Relaxed structures from a DFT study of Al(N(CH3)2)2(CH3O) adsorbed on Al-terminated Al3Ta(110)

They can include metastable forms and reference structures, such as a clean host or a free molecule. Learned potentials proposed many of the starting structures, and made any amorphous part.

A slab (Al67C5H15N2OTa18), relaxed in rev-vdW-DF2 with the first 48 atoms held:
108
Lattice="10.8783 0 0 -2.7196 12.8247 0 0 0 25" pbc="T T F"
Al 1.36 2.138 6
Al 4.079 2.138 6
Al 6.799 2.138 6
Al 9.518 2.138 6
Al -1.36 6.412 6
Al 1.36 6.412 6
Al 4.079 6.412 6
Al 6.799 6.412 6
Al -1.36 10.687 6
Al 1.36 10.687 6
Al 4.079 10.687 6
Al 6.799 10.687 6
Al 0 0 7.36
Ta 2.72 0 7.36
Al 5.439 0 7.36
Ta 8.159 0 7.36
Ta 0 4.275 7.36
Al 2.72 4.275 7.36
Ta 5.439 4.275 7.36
Al 8.159 4.275 7.36
Al 0 8.55 7.36
Ta 2.72 8.55 7.36
Al 5.439 8.55 7.36
Ta 8.159 8.55 7.36
Al 1.36 2.138 8.72
Al 4.079 2.138 8.72
Al 6.799 2.138 8.72
Al 9.518 2.138 8.72
Al -1.36 6.412 8.72
Al 1.36 6.412 8.72
Al 4.079 6.412 8.72
Al 6.799 6.412 8.72
Al -1.36 10.687 8.72
Al 1.36 10.687 8.72
Al 4.079 10.687 8.72
Al 6.799 10.687 8.72
Ta 0 0 10.079
Al 2.72 0 10.079
Ta 5.439 0 10.079
Al 8.159 0 10.079
Al 0 4.275 10.079
Ta 2.72 4.275 10.079
Al 5.439 4.275 10.079
Ta 8.159 4.275 10.079
Ta 0 8.55 10.079
Al 2.72 8.55 10.079
Ta 5.439 8.55 10.079
Al 8.159 8.55 10.079
Al 1.365 2.141 11.42
Al 4.078 2.138 11.426
Al 6.794 2.134 11.417
Al 9.516 2.135 11.41
Al -1.358 6.41 11.38
Al 1.361 6.418 11.408
Al 4.076 6.41 11.446
Al 6.796 6.401 11.395
Al -1.354 10.698 11.402
Al 4.079 10.684 11.371
Al 6.802 10.692 11.406
Al 1.361 10.69 11.459
Ta 8.157 0.001 12.784
Ta -0.011 4.287 12.787
Ta 5.436 4.286 12.81
Ta 2.724 8.539 12.788
Ta 8.166 8.553 12.768
Ta -0.002 12.817 12.815
Al 5.461 8.52 12.932
Al 10.873 0.013 13
Al 8.148 4.247 12.979
Al 0 8.572 12.962
Al 2.726 4.332 13.072
Al 2.711 12.797 13.058
Al 4.124 10.669 13.945
Al 6.815 6.397 14.009
Al 9.451 6.394 13.974
Al -1.375 10.702 14.019
Al 6.809 10.686 14.036
Al 1.36 2.143 14.055
Al 4.075 2.141 14.067
Al 6.79 2.138 14.056
Al 9.519 2.146 14.051
Al 1.251 6.373 14.081
Al 4.14 6.504 14.211
Al 1.364 10.65 14.242
Al 2.475 8.337 15.491
O 1.224 7.016 15.869
H 5.371 8.847 15.95
N 3.979 7.252 16.185
N 1.678 9.981 16.234
H -0.281 9.183 16.439
H 3.548 10.983 16.483
C 5.155 8.015 16.64
H 6.056 7.375 16.689
H 2.951 5.486 16.787
H 0.513 5.402 16.971
C 0.501 6.503 16.992
H -0.548 6.842 16.952
C 0.415 9.835 16.986
C 2.574 10.877 16.994
C 3.76 6.141 17.134
H -0.071 10.819 17.117
H 2.136 11.887 17.086
H 4.677 5.529 17.207
H 4.983 8.431 17.652
H 0.958 6.857 17.928
H 0.593 9.406 17.99
H 2.762 10.484 18.01
H 3.516 6.511 18.148

A slab (Al67C5H15N2OTa18), relaxed in rev-vdW-DF2 with the first 48 atoms held:
108
Lattice="10.8783 0 0 -2.7196 12.8247 0 0 0 25" pbc="T T F"
Al 1.36 2.138 6
Al 4.079 2.138 6
Al 6.799 2.138 6
Al 9.518 2.138 6
Al -1.36 6.412 6
Al 1.36 6.412 6
Al 4.079 6.412 6
Al 6.799 6.412 6
Al -1.36 10.687 6
Al 1.36 10.687 6
Al 4.079 10.687 6
Al 6.799 10.687 6
Al 0 0 7.36
Ta 2.72 0 7.36
Al 5.439 0 7.36
Ta 8.159 0 7.36
Ta 0 4.275 7.36
Al 2.72 4.275 7.36
Ta 5.439 4.275 7.36
Al 8.159 4.275 7.36
Al 0 8.55 7.36
Ta 2.72 8.55 7.36
Al 5.439 8.55 7.36
Ta 8.159 8.55 7.36
Al 1.36 2.138 8.72
Al 4.079 2.138 8.72
Al 6.799 2.138 8.72
Al 9.518 2.138 8.72
Al -1.36 6.412 8.72
Al 1.36 6.412 8.72
Al 4.079 6.412 8.72
Al 6.799 6.412 8.72
Al -1.36 10.687 8.72
Al 1.36 10.687 8.72
Al 4.079 10.687 8.72
Al 6.799 10.687 8.72
Ta 0 0 10.079
Al 2.72 0 10.079
Ta 5.439 0 10.079
Al 8.159 0 10.079
Al 0 4.275 10.079
Ta 2.72 4.275 10.079
Al 5.439 4.275 10.079
Ta 8.159 4.275 10.079
Ta 0 8.55 10.079
Al 2.72 8.55 10.079
Ta 5.439 8.55 10.079
Al 8.159 8.55 10.079
Al 1.361 2.147 11.417
Al 4.077 2.142 11.42
Al 6.802 2.126 11.417
Al 9.52 2.133 11.42
Al -1.358 6.401 11.394
Al 1.363 6.41 11.448
Al 4.079 6.418 11.408
Al 6.796 6.41 11.381
Al -1.362 10.692 11.408
Al 1.359 10.684 11.37
Al 6.794 10.698 11.402
Al 4.078 10.69 11.46
Ta 2.721 0.005 12.787
Ta 0.001 4.286 12.807
Ta 5.45 4.286 12.789
Ta 2.714 8.539 12.788
Ta 8.152 8.552 12.768
Ta 5.442 12.813 12.81
Al -0.022 8.521 12.932
Al 0.006 0.012 12.999
Al 8.168 4.245 12.979
Al 5.439 8.572 12.963
Al 2.713 4.334 13.072
Al 2.727 12.799 13.059
Al 1.317 10.669 13.944
Al 6.867 6.395 13.975
Al 9.503 6.396 14.007
Al -1.371 10.686 14.037
Al 6.813 10.702 14.02
Al 1.367 2.148 14.058
Al 4.085 2.147 14.052
Al 6.796 2.139 14.06
Al 9.521 2.135 14.058
Al 4.187 6.374 14.08
Al 1.298 6.503 14.213
Al 4.077 10.651 14.242
Al 2.963 8.338 15.49
O 4.214 7.015 15.868
H 0.071 8.854 15.943
N 1.458 7.256 16.186
N 3.761 9.98 16.233
H 5.718 9.176 16.44
H 1.892 10.982 16.482
C 0.282 8.023 16.636
H -0.62 7.385 16.684
H 2.483 5.492 16.799
H 4.908 5.399 16.978
C 4.929 6.5 16.994
H 5.981 6.83 16.958
C 5.024 9.831 16.986
C 2.866 10.877 16.992
C 1.674 6.149 17.141
H 5.512 10.814 17.115
H 3.303 11.888 17.082
H 0.756 5.539 17.215
H 0.453 8.443 17.646
H 4.471 6.861 17.928
H 4.844 9.405 17.991
H 2.678 10.486 18.009
H 1.916 6.523 18.154

A slab (Al67C5H15N2OTa18), relaxed in rev-vdW-DF2 with the first 48 atoms held:
108
Lattice="10.8783 0 0 -2.7196 12.8247 0 0 0 25" pbc="T T F"
Al 1.36 2.138 6
Al 4.079 2.138 6
Al 6.799 2.138 6
Al 9.518 2.138 6
Al -1.36 6.412 6
Al 1.36 6.412 6
Al 4.079 6.412 6
Al 6.799 6.412 6
Al -1.36 10.687 6
Al 1.36 10.687 6
Al 4.079 10.687 6
Al 6.799 10.687 6
Al 0 0 7.36
Ta 2.72 0 7.36
Al 5.439 0 7.36
Ta 8.159 0 7.36
Ta 0 4.275 7.36
Al 2.72 4.275 7.36
Ta 5.439 4.275 7.36
Al 8.159 4.275 7.36
Al 0 8.55 7.36
Ta 2.72 8.55 7.36
Al 5.439 8.55 7.36
Ta 8.159 8.55 7.36
Al 1.36 2.138 8.72
Al 4.079 2.138 8.72
Al 6.799 2.138 8.72
Al 9.518 2.138 8.72
Al -1.36 6.412 8.72
Al 1.36 6.412 8.72
Al 4.079 6.412 8.72
Al 6.799 6.412 8.72
Al -1.36 10.687 8.72
Al 1.36 10.687 8.72
Al 4.079 10.687 8.72
Al 6.799 10.687 8.72
Ta 0 0 10.079
Al 2.72 0 10.079
Ta 5.439 0 10.079
Al 8.159 0 10.079
Al 0 4.275 10.079
Ta 2.72 4.275 10.079
Al 5.439 4.275 10.079
Ta 8.159 4.275 10.079
Ta 0 8.55 10.079
Al 2.72 8.55 10.079
Ta 5.439 8.55 10.079
Al 8.159 8.55 10.079
Al 1.356 2.138 11.438
Al 4.077 2.128 11.4
Al 6.8 2.133 11.367
Al 9.518 2.141 11.425
Al 1.357 6.411 11.357
Al 4.083 6.417 11.412
Al 6.806 6.422 11.408
Al -1.362 10.69 11.427
Al 1.354 10.685 11.418
Al 4.077 10.684 11.409
Al 6.804 10.69 11.418
Al 9.516 6.415 11.463
Ta 2.714 0.02 12.817
Ta 8.145 0.003 12.779
Ta -0.008 4.269 12.784
Ta 5.448 4.275 12.769
Ta 8.16 8.546 12.814
Ta 2.721 8.55 12.783
Al 2.741 4.258 12.925
Al 8.157 4.282 12.994
Al 5.438 8.556 13.004
Al 2.706 12.793 12.979
Al 0.004 0.06 13.064
Al -0.003 8.531 13.051
Al 6.743 2.106 13.947
Al 1.414 6.392 13.919
Al 4.102 2.133 14.017
Al 4.094 6.407 14.049
Al 6.799 6.423 14.029
Al 4.081 10.694 14.048
Al 9.416 2.074 14.13
Al -1.363 10.695 14.068
Al 1.352 10.688 14.059
Al 6.802 10.694 14.052
Al 1.423 2.259 14.176
Al -1.329 6.401 14.245
Al -0.315 4.062 15.498
O 1.265 3.194 15.933
N 9.427 2.561 16.131
H 7.573 3.612 16.117
N -0.906 5.798 16.254
H 1.166 6.356 16.346
H 0.101 1.137 16.513
H 7.465 1.914 16.654
C 8.091 2.828 16.688
H 7.897 5.551 16.669
H 9.335 0.584 16.901
C 10.013 1.456 16.924
C 0.217 6.522 16.891
H 0.032 7.61 16.913
C 2.072 3.089 17.109
H 2.875 3.844 17.081
C 8.799 5.965 17.137
H 2.531 2.088 17.156
H 8.615 7.04 17.313
H 8.159 3.144 17.745
H 0.373 6.17 17.928
H 10.156 1.754 17.98
H 1.46 3.241 18.014
H 8.952 5.476 18.117

A slab (Al67C5H15N2OTa18), relaxed in rev-vdW-DF2 with the first 48 atoms held:
108
Lattice="10.8783 0 0 -2.7196 12.8247 0 0 0 25" pbc="T T F"
Al 1.36 2.138 6
Al 4.079 2.138 6
Al 6.799 2.138 6
Al 9.518 2.138 6
Al -1.36 6.412 6
Al 1.36 6.412 6
Al 4.079 6.412 6
Al 6.799 6.412 6
Al -1.36 10.687 6
Al 1.36 10.687 6
Al 4.079 10.687 6
Al 6.799 10.687 6
Al 0 0 7.36
Ta 2.72 0 7.36
Al 5.439 0 7.36
Ta 8.159 0 7.36
Ta 0 4.275 7.36
Al 2.72 4.275 7.36
Ta 5.439 4.275 7.36
Al 8.159 4.275 7.36
Al 0 8.55 7.36
Ta 2.72 8.55 7.36
Al 5.439 8.55 7.36
Ta 8.159 8.55 7.36
Al 1.36 2.138 8.72
Al 4.079 2.138 8.72
Al 6.799 2.138 8.72
Al 9.518 2.138 8.72
Al -1.36 6.412 8.72
Al 1.36 6.412 8.72
Al 4.079 6.412 8.72
Al 6.799 6.412 8.72
Al -1.36 10.687 8.72
Al 1.36 10.687 8.72
Al 4.079 10.687 8.72
Al 6.799 10.687 8.72
Ta 0 0 10.079
Al 2.72 0 10.079
Ta 5.439 0 10.079
Al 8.159 0 10.079
Al 0 4.275 10.079
Ta 2.72 4.275 10.079
Al 5.439 4.275 10.079
Ta 8.159 4.275 10.079
Ta 0 8.55 10.079
Al 2.72 8.55 10.079
Ta 5.439 8.55 10.079
Al 8.159 8.55 10.079
Al 4.078 2.134 11.375
Al 6.802 2.143 11.406
Al 9.525 2.143 11.391
Al -1.361 6.417 11.417
Al 1.358 6.408 11.42
Al 4.076 6.409 11.413
Al 6.796 6.416 11.412
Al 1.358 10.691 11.382
Al 4.082 10.683 11.411
Al 6.804 10.683 11.386
Al 1.36 2.133 11.455
Al -1.359 10.692 11.453
Ta 2.743 0 12.836
Ta 8.169 0.002 12.772
Ta -0.009 4.266 12.795
Ta 5.436 4.276 12.784
Ta 2.714 8.547 12.788
Ta 8.148 8.561 12.789
Al 0.013 0.001 13.01
Al 2.709 4.253 13.029
Al 8.15 4.296 12.993
Al 5.427 8.531 12.991
Al -0.01 8.571 13.032
Al 2.756 12.822 12.953
Al 4.125 2.127 13.958
Al 6.809 2.142 14.04
Al 9.488 2.158 13.991
Al 1.402 10.701 13.976
Al 4.086 10.685 14.048
Al 6.762 10.665 13.983
Al -1.361 6.414 14.057
Al 1.351 6.407 14.059
Al 4.073 6.406 14.053
Al 6.801 6.424 14.052
Al 1.329 2.156 14.217
Al -1.404 10.664 14.206
Al -0.229 12.801 15.688
H 5.655 0.082 16.045
N 1.53 1.686 16.165
N -1.249 11.135 16.154
H 7.642 11.882 16.341
H 10.38 1.086 16.418
H 3.45 2.619 16.375
H 0.583 10.057 16.413
C 0.267 1.688 16.929
C 2.466 2.589 16.876
H 2.07 3.62 16.895
H -0.891 9.163 16.88
C -0.407 10.157 16.885
H 7.871 10.218 16.936
C 8.341 11.217 16.869
O 1.031 12.699 16.878
C 5.112 0.154 17.012
H -0.123 2.717 17.025
H 5.284 1.173 17.414
H 2.864 12.261 17.709
H 0.416 1.279 17.944
H 2.636 2.241 17.909
H -0.243 10.483 17.925
H -2.398 11.598 17.896
